Relaxed point defects in Mo3Mg2O8 (P63mc)

Each is one defect in a periodic cell, named by the atoms that it adds and removes. Nearby atoms may have rearranged, and its site needn't be the most stable one. Unless it was free, the lattice is the bulk crystal's, which may come from another functional.

One O vacancy (Mg12Mo18O47, charge +2), loosely relaxed in r2SCAN:
77
Lattice="0 0 9.9236 8.6306 4.9829 0 0 9.9658 0" pbc="T T T"
Mg 2.842 1.685 0.127
Mg 5.721 6.671 0.059
Mg 8.595 11.644 0.06
O 7.161 5.763 1.244
O 1.469 5.863 1.244
O 4.36 5.789 1.295
O 0.042 8.281 1.296
O 5.79 8.269 1.35
O 4.325 10.792 1.283
O 7.246 10.78 1.348
O 1.451 0.892 1.396
O 2.832 3.287 1.396
O 2.89 8.323 1.421
O 8.619 8.305 1.437
O 5.751 13.267 1.421
Mo 1.609 4.406 2.386
Mo 8.498 6.357 2.385
Mo 5.75 11.425 2.449
Mo 4.147 4.264 2.481
Mo 2.954 6.477 2.475
Mo 1.254 9.23 2.484
Mo 4.484 9.243 2.452
Mo 7.021 9.234 2.484
Mo 7.38 14.142 2.482
O 5.758 4.854 3.607
O 1.552 7.536 3.605
O 4.241 7.518 3.628
O 2.918 9.821 3.642
O 4.466 12.494 3.641
O 7.118 12.499 3.627
O 0.096 4.746 3.682
O 7.441 7.506 3.677
O 2.843 5.001 3.86
O 8.601 5.001 3.87
O 5.708 9.992 3.907
Mg 0.035 6.611 4.439
Mg 5.799 6.63 4.44
Mg 3.947 11.011 4.851
Mg 5.77 3.379 5.09
Mg 2.835 8.264 5.089
Mg 8.512 8.37 5.242
O 1.404 4.147 6.263
O 4.303 4.161 6.274
O 7.166 4.183 6.264
O 2.838 6.652 6.263
O 8.619 6.675 6.266
O 1.427 9.144 6.277
O 4.253 9.238 6.253
O 7.099 9.191 6.284
O 5.634 11.63 6.253
O 2.876 1.663 6.416
O 5.719 6.683 6.381
O 8.581 11.639 6.379
Mo 1.237 0.747 7.432
Mo 2.849 3.543 7.427
Mo 1.58 5.719 7.43
Mo 4.103 5.722 7.427
Mo 7.344 5.739 7.431
Mo 5.683 8.539 7.449
Mo 8.605 13.52 7.425
Mo 6.957 10.743 7.452
Mo 4.436 10.727 7.558
O 1.525 2.444 8.599
O 4.178 2.462 8.644
O 5.729 5.144 8.58
O 1.288 7.417 8.578
O 4.377 7.44 8.582
O 7.046 7.451 8.574
O 2.836 10.103 8.646
O 8.579 10.107 8.575
O 7.255 12.423 8.585
O 2.843 4.994 8.845
O 8.606 5.009 8.844
O 5.747 9.971 8.901
Mg 5.731 3.375 9.385
Mg 2.82 8.301 9.385
Mg 8.599 8.326 9.37

One O vacancy (Mg12Mo18O47, charge +1, atomic moments summing to 0.6 μB), loosely relaxed in r2SCAN:
77
Lattice="0 0 9.9236 8.6306 4.9829 0 0 9.9658 0" pbc="T T T"
Mg 2.857 1.674 0.121
Mg 5.733 6.661 0.094
Mg 8.606 11.642 0.093
O 1.421 5.835 1.294
O 4.326 5.793 1.305
O 7.166 5.819 1.296
O 0.023 8.311 1.304
O 5.769 8.286 1.329
O 4.318 10.795 1.283
O 7.219 10.793 1.329
O 1.462 0.877 1.352
O 2.852 3.282 1.35
O 5.752 3.32 1.425
O 2.882 8.303 1.424
O 8.608 8.321 1.418
Mo 1.61 4.294 2.433
Mo 8.596 6.43 2.43
Mo 4.482 9.236 2.449
Mo 5.751 11.431 2.447
Mo 4.12 4.256 2.49
Mo 2.894 6.429 2.48
Mo 7.009 9.242 2.497
Mo 1.258 9.251 2.488
Mo 7.379 14.207 2.479
O 5.749 4.866 3.621
O 1.539 7.536 3.619
O 4.212 7.522 3.624
O 2.91 9.821 3.644
O 4.461 12.501 3.643
O 7.1 12.521 3.625
O 0.026 4.802 3.663
O 7.359 7.542 3.662
O 2.842 4.972 3.892
O 8.622 5.017 3.885
O 5.689 10.003 3.911
Mg 0.006 6.628 4.422
Mg 5.768 6.646 4.423
Mg 3.919 11.027 4.825
Mg 5.775 3.385 5.07
Mg 2.833 8.256 5.07
Mg 8.556 8.346 5.157
O 4.263 9.227 6.246
O 5.649 11.627 6.247
O 1.405 4.145 6.267
O 4.313 4.156 6.28
O 7.171 4.172 6.269
O 2.849 6.654 6.27
O 8.621 6.674 6.269
O 1.435 9.138 6.281
O 7.133 9.171 6.278
O 5.723 6.676 6.379
O 2.89 11.624 6.419
O 8.592 11.636 6.378
Mo 1.245 0.745 7.428
Mo 2.855 3.543 7.426
Mo 1.59 5.713 7.431
Mo 4.11 5.717 7.433
Mo 7.35 5.734 7.429
Mo 5.703 8.537 7.441
Mo 6.969 10.727 7.444
Mo 8.612 13.512 7.428
Mo 4.456 10.715 7.548
O 1.533 2.44 8.594
O 4.193 2.454 8.632
O 5.735 5.137 8.586
O 1.297 7.414 8.585
O 4.391 7.435 8.581
O 7.053 7.444 8.572
O 2.85 10.092 8.634
O 8.59 10.106 8.573
O 7.264 12.415 8.582
O 2.848 4.989 8.849
O 8.613 5.007 8.842
O 5.761 9.963 8.894
Mg 5.741 3.366 9.396
Mg 2.835 8.295 9.396
Mg 8.604 8.323 9.374

One Mo vacancy (Mg12Mo17O48, charge -2), loosely relaxed in r2SCAN:
77
Lattice="0 0 9.9236 8.6306 4.9829 0 0 9.9658 0" pbc="T T T"
Mg 0.014 6.648 0.14
Mg 5.757 6.631 0.14
Mg 2.832 1.688 0.177
O 2.884 3.313 1.342
O 1.414 5.817 1.313
O 4.308 5.808 1.288
O 7.177 5.836 1.312
O 5.548 8.275 1.317
O 1.45 10.794 1.339
O 7.119 10.986 1.319
O 8.628 13.296 1.288
O 0.131 3.247 1.445
O 5.734 3.335 1.423
O 2.856 8.319 1.423
O 4.262 10.828 1.368
Mo 4.558 9.181 2.395
Mo 5.838 11.396 2.395
Mo 1.545 4.278 2.539
Mo 4.12 4.272 2.47
Mo 7.379 4.271 2.493
Mo 2.87 6.423 2.491
Mo 8.576 6.486 2.536
Mo 1.237 9.243 2.47
O 4.222 7.537 3.65
O 2.893 9.808 3.605
O 4.459 12.523 3.607
O 1.389 2.518 3.651
O 0.207 4.861 3.749
O 5.751 4.86 3.65
O 7.401 7.352 3.748
O 1.543 7.537 3.651
O 5.693 10.001 3.72
O 7.092 12.506 3.651
O 2.906 4.998 3.916
O 0.003 9.935 3.916
Mg 0.003 6.619 4.411
Mg 5.775 6.653 4.41
Mg 2.925 11.597 4.374
Mg 2.88 8.304 5.025
Mg 8.606 8.317 4.989
Mg 5.755 13.285 5.026
O 0.005 1.689 6.302
O 1.415 4.133 6.3
O 4.327 4.141 6.284
O 7.177 4.152 6.283
O 2.869 6.656 6.283
O 1.454 9.131 6.285
O 4.303 9.132 6.281
O 7.193 9.135 6.285
O 5.751 11.637 6.282
O 5.746 6.649 6.395
O 2.885 11.622 6.373
O 8.623 11.631 6.395
Mo 1.261 0.734 7.442
Mo 2.871 3.527 7.438
Mo 1.613 5.702 7.44
Mo 4.131 5.709 7.44
Mo 7.374 5.718 7.44
Mo 5.752 8.516 7.445
Mo 4.492 10.694 7.446
Mo 7.012 10.693 7.448
Mo 8.629 13.502 7.437
O 1.539 2.434 8.597
O 5.751 5.107 8.596
O 1.33 7.415 8.594
O 4.413 7.412 8.595
O 7.08 7.421 8.611
O 2.88 10.095 8.604
O 8.622 10.09 8.613
O 4.205 12.392 8.603
O 7.296 12.404 8.595
O 0.001 0.006 8.855
O 2.874 4.979 8.855
O 5.75 9.969 8.866
Mg 5.749 3.327 9.409
Mg 2.871 8.308 9.409
Mg 8.625 8.308 9.48

One Mo vacancy (Mg12Mo17O48, charge -1, atomic moments summing to 0.9 μB), loosely relaxed in r2SCAN:
77
Lattice="0 0 9.9236 8.6306 4.9829 0 0 9.9658 0" pbc="T T T"
Mg 0.015 6.643 0.124
Mg 5.74 6.633 0.116
Mg 2.832 1.679 0.174
O 2.875 3.308 1.342
O 1.418 5.817 1.316
O 4.312 5.798 1.291
O 7.154 5.853 1.322
O 5.559 8.271 1.32
O 7.13 10.978 1.321
O 8.628 13.284 1.309
O 0.113 3.206 1.442
O 5.752 3.341 1.419
O 2.857 8.314 1.416
O 1.463 10.767 1.426
O 4.271 10.829 1.369
Mo 4.573 9.19 2.392
Mo 5.844 11.394 2.386
Mo 1.552 4.29 2.544
Mo 4.119 4.251 2.464
Mo 7.376 4.279 2.474
Mo 2.883 6.42 2.481
Mo 1.276 9.206 2.47
Mo 8.507 6.574 2.556
O 1.363 2.523 3.644
O 5.778 4.862 3.632
O 1.54 7.542 3.638
O 4.218 7.539 3.64
O 2.894 9.804 3.601
O 4.459 12.53 3.608
O 7.109 12.531 3.631
O 0.193 4.85 3.742
O 5.71 9.999 3.72
O 7.37 7.344 3.762
O 2.907 4.997 3.907
O 0.084 9.976 3.876
Mg 5.72 6.628 4.442
Mg 2.919 11.601 4.377
Mg 8.628 11.597 4.418
Mg 2.885 8.309 5.041
Mg 8.621 8.335 5.039
Mg 5.755 13.28 5.034
O 0.002 1.687 6.295
O 1.42 4.134 6.303
O 4.325 4.142 6.281
O 7.182 4.157 6.273
O 2.869 6.652 6.279
O 1.454 9.133 6.283
O 4.302 9.132 6.282
O 7.191 9.134 6.285
O 5.751 11.638 6.28
O 5.746 6.647 6.4
O 2.881 11.624 6.374
O 8.625 11.631 6.393
Mo 1.258 0.734 7.443
Mo 2.875 3.527 7.444
Mo 1.616 5.704 7.442
Mo 4.128 5.706 7.441
Mo 7.375 5.715 7.441
Mo 5.75 8.518 7.446
Mo 4.492 10.696 7.445
Mo 7.009 10.695 7.447
Mo 8.628 13.503 7.436
O 1.539 2.429 8.607
O 5.751 5.108 8.594
O 1.325 7.414 8.596
O 4.414 7.411 8.595
O 7.075 7.418 8.61
O 2.874 10.098 8.612
O 8.622 10.091 8.611
O 4.201 12.389 8.606
O 7.298 12.403 8.595
O 0 0.003 8.857
O 2.875 4.981 8.858
O 5.749 9.971 8.865
Mg 5.747 3.325 9.395
Mg 2.871 8.304 9.39
Mg 8.619 8.309 9.451

One interstitial O atom (Mg12Mo18O49, charge -2), loosely relaxed in r2SCAN:
79
Lattice="0 0 9.9236 8.6306 4.9829 0 0 9.9658 0" pbc="T T T"
Mg 5.773 6.632 0.16
Mg 8.629 11.652 0.16
Mg 2.679 1.549 0.385
O 0.96 0.557 0.801
O 2.898 3.385 1.325
O 4.339 5.819 1.316
O 1.455 5.852 1.326
O 5.795 8.303 1.327
O 4.379 10.785 1.324
O 7.208 10.816 1.316
O 0.055 3.371 1.422
O 7.147 5.837 1.394
O 2.946 8.329 1.422
O 8.628 13.24 1.394
O 5.782 3.339 1.461
O 2.146 1.24 2.44
Mo 0.131 1.479 2.441
Mo 1.346 9.342 2.441
Mo 1.642 4.297 2.529
Mo 4.161 4.281 2.51
Mo 7.436 4.295 2.527
Mo 2.908 6.461 2.499
Mo 4.541 9.242 2.529
Mo 7.051 9.256 2.498
Mo 5.786 11.429 2.51
O 1.591 7.545 3.637
O 4.289 7.459 3.632
O 7.329 7.573 3.638
O 8.604 9.952 3.633
O 4.415 2.549 3.655
O 5.765 4.849 3.695
O 7.08 12.536 3.694
O 1.265 2.817 3.806
O 3.071 9.655 3.806
O 0.153 0.089 3.912
O 2.911 5.031 3.931
O 5.812 9.972 3.931
Mg 2.786 1.61 4.303
Mg 5.832 6.63 4.427
Mg 0.026 6.721 4.427
Mg 5.702 3.293 5.066
Mg 2.909 8.213 5.098
Mg 8.567 8.38 5.099
O 7.137 4.122 6.24
O 1.383 4.142 6.329
O 4.287 4.125 6.304
O 2.846 6.621 6.317
O 8.585 6.66 6.276
O 1.429 9.089 6.276
O 4.277 9.094 6.329
O 7.156 9.122 6.317
O 5.715 11.617 6.304
O 2.84 1.641 6.367
O 5.707 6.644 6.397
O 8.606 11.589 6.397
Mo 1.222 0.706 7.43
Mo 7.333 5.686 7.401
Mo 8.59 13.476 7.401
Mo 2.845 3.493 7.469
Mo 1.589 5.683 7.479
Mo 4.107 5.68 7.472
Mo 5.715 8.503 7.479
Mo 4.446 10.685 7.469
Mo 6.971 10.684 7.473
O 1.51 2.403 8.594
O 4.176 2.412 8.604
O 5.729 5.08 8.6
O 1.296 7.408 8.605
O 4.395 7.392 8.631
O 7.062 7.386 8.606
O 2.835 10.073 8.595
O 8.598 10.078 8.631
O 7.263 12.389 8.599
O 8.538 4.931 8.783
O 2.854 4.952 8.893
O 5.714 9.963 8.893
Mg 5.714 3.3 9.441
Mg 2.84 8.301 9.412
Mg 8.608 8.276 9.412

One interstitial O atom (Mg12Mo18O49, charge -1, atomic moments summing to 0.9 μB), loosely relaxed in r2SCAN:
79
Lattice="0 0 9.9236 8.6306 4.9829 0 0 9.9658 0" pbc="T T T"
Mg 2.807 1.622 0.208
Mg 5.762 6.638 0.153
Mg 8.629 11.639 0.153
O 1.033 0.598 0.799
O 2.883 3.367 1.326
O 1.443 5.838 1.341
O 4.327 5.819 1.326
O 5.776 8.297 1.34
O 4.356 10.781 1.325
O 7.202 10.805 1.326
O 0.032 3.347 1.437
O 7.153 5.829 1.372
O 2.915 8.324 1.437
O 8.624 13.248 1.372
O 5.767 3.33 1.459
O 2.058 1.19 2.292
Mo 0.065 1.479 2.47
Mo 1.632 4.281 2.527
Mo 4.146 4.271 2.507
Mo 7.41 4.28 2.521
Mo 2.899 6.455 2.499
Mo 4.525 9.242 2.528
Mo 1.313 9.284 2.47
Mo 7.036 9.251 2.5
Mo 5.771 11.42 2.508
O 4.408 2.546 3.65
O 4.258 7.483 3.644
O 7.324 7.541 3.642
O 1.561 7.557 3.642
O 8.608 9.914 3.645
O 5.757 4.848 3.679
O 7.076 12.53 3.678
O 1.276 2.741 3.794
O 3.011 9.703 3.794
O 0.092 0.054 3.914
O 2.897 5.019 3.93
O 5.795 9.967 3.932
Mg 2.808 1.622 4.348
Mg 5.801 6.628 4.44
Mg 0.008 6.694 4.44
Mg 5.717 3.302 5.076
Mg 2.898 8.242 5.107
Mg 8.586 8.356 5.107
O 1.398 4.149 6.321
O 4.303 4.134 6.304
O 7.154 4.132 6.266
O 2.857 6.633 6.314
O 8.597 6.656 6.288
O 1.431 9.102 6.288
O 4.291 9.104 6.321
O 7.172 9.125 6.314
O 5.731 11.627 6.304
O 2.853 1.648 6.374
O 5.726 6.642 6.405
O 8.614 11.606 6.405
Mo 1.234 0.714 7.437
Mo 7.345 5.694 7.43
Mo 8.603 13.482 7.43
Mo 2.857 3.51 7.46
Mo 1.599 5.696 7.477
Mo 4.119 5.691 7.472
Mo 5.731 8.505 7.477
Mo 4.468 10.686 7.461
Mo 6.987 10.689 7.473
O 1.525 2.416 8.597
O 4.178 2.413 8.624
O 5.738 5.091 8.611
O 1.308 7.412 8.616
O 4.407 7.398 8.631
O 7.072 7.394 8.616
O 2.853 10.08 8.597
O 8.61 10.085 8.631
O 7.277 12.391 8.611
O 8.571 4.95 8.824
O 2.861 4.962 8.887
O 5.727 9.965 8.888
Mg 5.728 3.308 9.432
Mg 2.857 8.305 9.414
Mg 8.619 8.289 9.414

One interstitial Mg atom (Mg13Mo18O48, charge +2), loosely relaxed in r2SCAN:
79
Lattice="0 0 9.9236 8.6306 4.9829 0 0 9.9658 0" pbc="T T T"
Mg 5.754 11.327 0.028
Mg 2.816 1.664 0.135
Mg 0.061 6.647 0.136
Mg 5.754 6.738 0.104
O 2.871 3.292 1.32
O 1.437 5.798 1.317
O 4.338 5.794 1.296
O 7.169 5.794 1.296
O 0.004 8.275 1.321
O 1.439 10.781 1.315
O 4.358 10.804 1.342
O 7.148 10.804 1.343
O 2.893 8.302 1.432
O 5.753 8.322 1.35
O 8.611 8.301 1.432
O 5.753 13.19 1.378
Mo 1.619 4.236 2.479
Mo 4.132 4.238 2.467
Mo 2.889 6.418 2.466
Mo 8.618 6.417 2.466
Mo 1.252 9.224 2.477
Mo 4.48 9.219 2.535
Mo 7.023 9.219 2.533
Mo 7.372 14.204 2.47
Mo 5.753 11.411 2.671
O 1.317 2.54 3.623
O 5.752 4.815 3.619
O 0.004 4.856 3.633
O 1.557 7.525 3.621
O 4.205 7.522 3.631
O 7.299 7.521 3.629
O 2.869 9.839 3.634
O 4.407 12.498 3.688
O 7.097 12.497 3.688
O 2.891 4.97 3.886
O 8.613 14.936 3.888
O 5.753 9.887 3.989
Mg 5.751 6.611 4.39
Mg 2.837 1.651 4.454
Mg 0.037 6.635 4.454
Mg 0.024 3.311 5.062
Mg 5.751 3.346 5.11
Mg 2.849 8.295 5.061
O 4.291 9.137 6.219
O 7.213 9.138 6.219
O 0.042 1.671 6.257
O 1.451 4.133 6.299
O 4.336 4.158 6.315
O 7.168 4.155 6.314
O 2.834 6.655 6.257
O 5.753 6.666 6.333
O 1.423 9.116 6.3
O 5.753 11.643 6.283
O 2.898 11.635 6.412
O 8.609 11.635 6.411
Mo 1.608 5.713 7.45
Mo 4.116 5.762 7.406
Mo 7.392 5.759 7.404
Mo 5.752 8.496 7.369
Mo 4.483 10.665 7.394
Mo 7.025 10.667 7.396
Mo 2.885 3.549 7.464
Mo 1.27 10.696 7.453
Mo 8.62 13.515 7.464
O 5.754 5.302 8.547
O 4.409 7.47 8.543
O 7.097 7.469 8.54
O 1.579 2.444 8.608
O 1.297 7.426 8.608
O 2.898 10.105 8.601
O 8.608 10.106 8.6
O 4.336 12.354 8.729
O 7.171 12.356 8.731
O 5.754 9.857 8.812
O 2.89 5.024 8.861
O 8.617 5.024 8.861
Mg 0.015 3.329 9.394
Mg 5.753 3.684 9.379
Mg 2.86 8.311 9.395

One interstitial Mg atom (Mg13Mo18O48, charge +1, atomic moments summing to 0.9 μB), loosely relaxed in r2SCAN:
79
Lattice="0 0 9.9236 8.6306 4.9829 0 0 9.9658 0" pbc="T T T"
Mg 5.753 11.294 0.046
Mg 5.754 6.739 0.118
Mg 2.828 1.658 0.155
Mg 0.049 6.641 0.155
O 2.862 3.299 1.321
O 1.444 5.8 1.312
O 4.339 5.787 1.296
O 7.166 5.787 1.297
O 0.011 8.283 1.321
O 5.753 8.346 1.282
O 1.429 10.785 1.31
O 4.338 10.796 1.296
O 7.169 10.8 1.296
O 2.887 8.297 1.435
O 8.618 8.295 1.434
O 5.752 13.197 1.39
Mo 1.612 4.246 2.486
Mo 4.125 4.23 2.484
Mo 2.894 6.418 2.469
Mo 8.612 6.417 2.47
Mo 1.259 9.232 2.484
Mo 4.509 9.219 2.53
Mo 6.996 9.221 2.528
Mo 7.378 14.196 2.486
Mo 5.753 11.403 2.677
O 1.322 2.537 3.624
O 5.752 4.838 3.619
O 1.552 7.521 3.623
O 4.198 7.509 3.639
O 7.307 7.509 3.639
O 2.857 9.835 3.647
O 4.39 2.578 3.711
O 0.016 4.851 3.651
O 7.113 12.543 3.714
O 2.883 4.975 3.896
O 8.62 4.976 3.897
O 5.752 9.888 3.999
Mg 2.849 1.651 4.439
Mg 0.025 6.633 4.44
Mg 5.752 6.624 4.383
Mg 0.024 3.311 5.046
Mg 2.848 8.295 5.046
Mg 5.752 3.35 5.088
O 4.289 9.133 6.215
O 7.216 9.134 6.216
O 0.041 1.672 6.26
O 1.452 4.129 6.302
O 4.338 4.156 6.318
O 7.166 4.154 6.318
O 2.835 6.656 6.261
O 5.753 6.659 6.333
O 1.423 9.113 6.303
O 5.753 11.646 6.278
O 2.892 1.669 6.409
O 8.614 11.635 6.409
Mo 4.115 5.757 7.41
Mo 7.393 5.755 7.407
Mo 5.752 8.495 7.36
Mo 4.484 10.667 7.386
Mo 7.023 10.667 7.388
Mo 2.887 3.548 7.467
Mo 1.61 5.711 7.452
Mo 1.267 10.694 7.455
Mo 8.618 13.513 7.468
O 4.408 7.467 8.536
O 7.099 7.466 8.534
O 1.579 2.441 8.611
O 5.754 5.293 8.55
O 1.298 7.424 8.611
O 2.897 10.1 8.591
O 8.61 10.101 8.59
O 4.337 12.354 8.718
O 7.171 12.357 8.719
O 5.754 9.856 8.792
O 2.89 5.021 8.864
O 8.616 5.021 8.864
Mg 0.01 3.33 9.406
Mg 5.753 3.678 9.403
Mg 2.866 8.313 9.407

One interstitial Mo atom (Mg12Mo19O48, charge +4, atomic moments summing to 1.9 μB), loosely relaxed in r2SCAN:
79
Lattice="0 0 9.9236 8.6306 4.9829 0 0 9.9658 0" pbc="T T T"
Mg 2.727 1.674 0.145
Mg 0.15 6.656 0.146
Mg 5.753 6.731 0.126
Mo 5.751 11.356 0.089
O 2.865 3.276 1.324
O 1.46 5.772 1.323
O 4.34 5.765 1.299
O 7.167 5.764 1.298
O 0.011 8.259 1.324
O 5.753 8.305 1.342
O 4.262 10.741 1.28
O 7.243 10.743 1.28
O 1.415 10.756 1.32
O 5.755 13.134 1.324
O 2.892 8.273 1.441
O 8.611 8.271 1.44
Mo 1.623 4.209 2.487
Mo 4.123 4.217 2.478
Mo 2.893 6.393 2.471
Mo 8.614 6.389 2.472
Mo 1.247 9.198 2.487
Mo 4.463 9.175 2.539
Mo 7.04 9.176 2.536
Mo 7.385 14.185 2.482
Mo 5.753 11.4 2.654
O 1.3 2.526 3.626
O 5.753 4.785 3.612
O 1.574 7.51 3.625
O 4.222 7.518 3.63
O 7.282 7.517 3.627
O 2.881 9.834 3.617
O 8.622 9.833 3.614
O 4.413 12.466 3.674
O 7.091 12.466 3.675
O 2.896 4.945 3.895
O 8.608 14.912 3.9
O 5.752 9.851 3.957
Mg 2.833 1.645 4.45
Mg 0.041 6.628 4.45
Mg 5.752 6.575 4.384
Mg 0.008 3.326 5.058
Mg 5.752 3.328 5.106
Mg 2.864 8.31 5.059
O 0.047 1.695 6.241
O 2.829 6.679 6.241
O 1.438 4.161 6.279
O 4.335 4.172 6.31
O 7.169 4.169 6.311
O 5.752 6.726 6.327
O 1.435 9.145 6.28
O 4.302 9.177 6.263
O 7.201 9.175 6.263
O 2.931 11.65 6.419
O 8.575 11.649 6.419
O 5.753 11.671 6.352
Mo 1.273 0.763 7.437
Mo 2.857 3.59 7.434
Mo 1.606 5.744 7.435
Mo 4.105 5.782 7.384
Mo 7.403 5.78 7.38
Mo 5.751 8.475 7.406
Mo 0.018 8.572 7.435
Mo 4.467 10.692 7.434
Mo 7.039 10.691 7.435
O 5.754 5.363 8.513
O 4.402 7.49 8.529
O 7.104 7.49 8.527
O 1.58 2.472 8.588
O 1.295 7.453 8.588
O 2.906 10.135 8.608
O 8.601 10.135 8.606
O 2.884 5.048 8.838
O 8.623 5.049 8.838
O 4.342 12.378 8.789
O 7.165 12.378 8.788
O 5.754 9.773 8.889
Mg 0.024 3.346 9.403
Mg 5.757 3.791 9.383
Mg 2.851 8.33 9.404

One interstitial Mo atom (Mg12Mo19O48, charge +5, atomic moments summing to 0.9 μB), loosely relaxed in r2SCAN:
79
Lattice="0 0 9.9236 8.6306 4.9829 0 0 9.9658 0" pbc="T T T"
Mg 5.754 6.738 0.135
Mg 2.726 1.672 0.162
Mg 0.149 6.654 0.164
O 2.868 3.27 1.322
O 4.343 5.748 1.289
O 7.164 5.746 1.289
O 1.458 5.767 1.33
O 0.007 8.253 1.325
O 4.334 10.737 1.258
O 7.169 10.738 1.257
O 1.418 10.75 1.329
O 5.753 13.086 1.313
O 2.901 8.273 1.437
O 5.752 8.284 1.392
O 8.607 8.277 1.438
Mo 1.632 4.199 2.484
Mo 4.131 4.203 2.474
Mo 2.901 6.386 2.467
Mo 8.606 6.391 2.466
Mo 1.248 9.183 2.481
Mo 4.443 9.185 2.538
Mo 7.058 9.185 2.535
Mo 7.371 14.167 2.475
Mo 5.753 11.381 2.657
O 1.295 2.528 3.625
O 5.752 4.77 3.612
O 1.579 7.51 3.624
O 4.218 7.522 3.627
O 7.285 7.522 3.626
O 2.887 9.837 3.61
O 8.617 9.837 3.601
O 4.42 12.441 3.671
O 7.085 12.441 3.671
O 2.905 4.937 3.89
O 8.601 14.904 3.886
O 5.752 9.832 3.963
Mg 5.751 6.572 4.366
Mg 2.826 1.649 4.452
Mg 0.048 6.63 4.451
Mg 0.003 3.329 5.06
Mg 5.751 3.325 5.112
Mg 2.869 8.312 5.06
O 0.053 1.701 6.238
O 2.823 6.686 6.24
O 1.427 4.172 6.283
O 4.324 4.177 6.298
O 7.181 4.173 6.298
O 5.752 6.756 6.318
O 1.446 9.154 6.282
O 4.311 9.191 6.299
O 7.193 9.192 6.299
O 2.953 11.649 6.424
O 8.552 11.647 6.424
O 5.753 11.684 6.386
Mo 1.276 0.776 7.434
Mo 2.851 3.596 7.428
Mo 1.603 5.759 7.433
Mo 4.102 5.781 7.372
Mo 7.405 5.78 7.369
Mo 5.752 8.452 7.413
Mo 0.025 8.576 7.428
Mo 4.456 10.719 7.476
Mo 7.048 10.719 7.477
O 5.754 5.376 8.491
O 4.4 7.488 8.521
O 7.107 7.488 8.518
O 1.59 2.472 8.591
O 1.285 7.454 8.592
O 2.916 10.144 8.621
O 8.59 10.146 8.617
O 2.885 5.054 8.827
O 8.622 5.054 8.825
O 4.349 12.419 8.789
O 7.157 12.418 8.789
O 5.754 9.688 8.91
Mg 0.034 3.343 9.402
Mg 2.842 8.325 9.403
Mg 5.758 3.861 9.451
Mo 5.751 11.344 9.867

One interstitial Mo atom (Mg12Mo19O48, charge +3, atomic moments summing to 0.9 μB), loosely relaxed in r2SCAN:
79
Lattice="0 0 9.9236 8.6306 4.9829 0 0 9.9658 0" pbc="T T T"
Mg 2.725 1.68 0.142
Mg 0.151 6.664 0.142
Mg 5.754 6.713 0.119
Mo 5.752 11.322 0.216
O 2.857 3.29 1.329
O 1.47 5.782 1.312
O 4.338 5.771 1.305
O 7.167 5.771 1.305
O 0.017 8.274 1.329
O 5.753 8.326 1.264
O 1.402 10.766 1.309
O 4.18 10.761 1.292
O 7.326 10.764 1.292
O 5.753 13.163 1.327
O 2.89 8.271 1.436
O 8.616 8.271 1.435
Mo 1.606 4.228 2.49
Mo 4.118 4.225 2.482
Mo 2.888 6.407 2.471
Mo 8.617 6.408 2.47
Mo 1.267 9.211 2.487
Mo 4.506 9.167 2.519
Mo 6.999 9.171 2.516
Mo 7.384 14.191 2.483
Mo 5.754 11.432 2.656
O 1.306 2.527 3.626
O 5.752 4.803 3.618
O 1.568 7.51 3.626
O 4.225 7.521 3.63
O 7.281 7.521 3.628
O 2.877 9.826 3.627
O 8.628 9.825 3.629
O 4.402 12.491 3.691
O 7.102 12.491 3.694
O 2.888 4.959 3.897
O 8.616 14.926 3.895
O 5.753 9.893 3.955
Mg 0.039 6.618 4.442
Mg 5.753 6.591 4.388
Mg 2.835 11.601 4.442
Mg 0.007 3.327 5.047
Mg 2.866 8.311 5.048
Mg 5.752 3.334 5.102
O 0.041 1.69 6.24
O 2.834 6.674 6.24
O 4.302 9.165 6.248
O 7.203 9.164 6.249
O 1.446 4.151 6.278
O 4.339 4.164 6.318
O 7.166 4.161 6.318
O 5.752 6.711 6.332
O 1.428 9.136 6.277
O 5.753 11.662 6.335
O 2.921 11.642 6.414
O 8.586 11.641 6.415
Mo 1.269 0.754 7.437
Mo 2.862 3.578 7.44
Mo 1.609 5.735 7.435
Mo 4.106 5.778 7.389
Mo 7.401 5.776 7.386
Mo 5.752 8.487 7.409
Mo 0.015 8.559 7.44
Mo 4.475 10.678 7.427
Mo 7.031 10.678 7.429
O 5.754 5.335 8.521
O 4.404 7.479 8.534
O 7.102 7.479 8.532
O 1.571 2.467 8.585
O 1.305 7.45 8.585
O 2.894 10.124 8.597
O 8.612 10.125 8.595
O 2.883 5.039 8.842
O 8.624 5.039 8.84
O 4.337 12.345 8.795
O 7.168 12.347 8.794
O 5.754 9.825 8.887
Mg 5.753 3.729 9.344
Mg 0.015 3.346 9.406
Mg 2.861 8.329 9.407
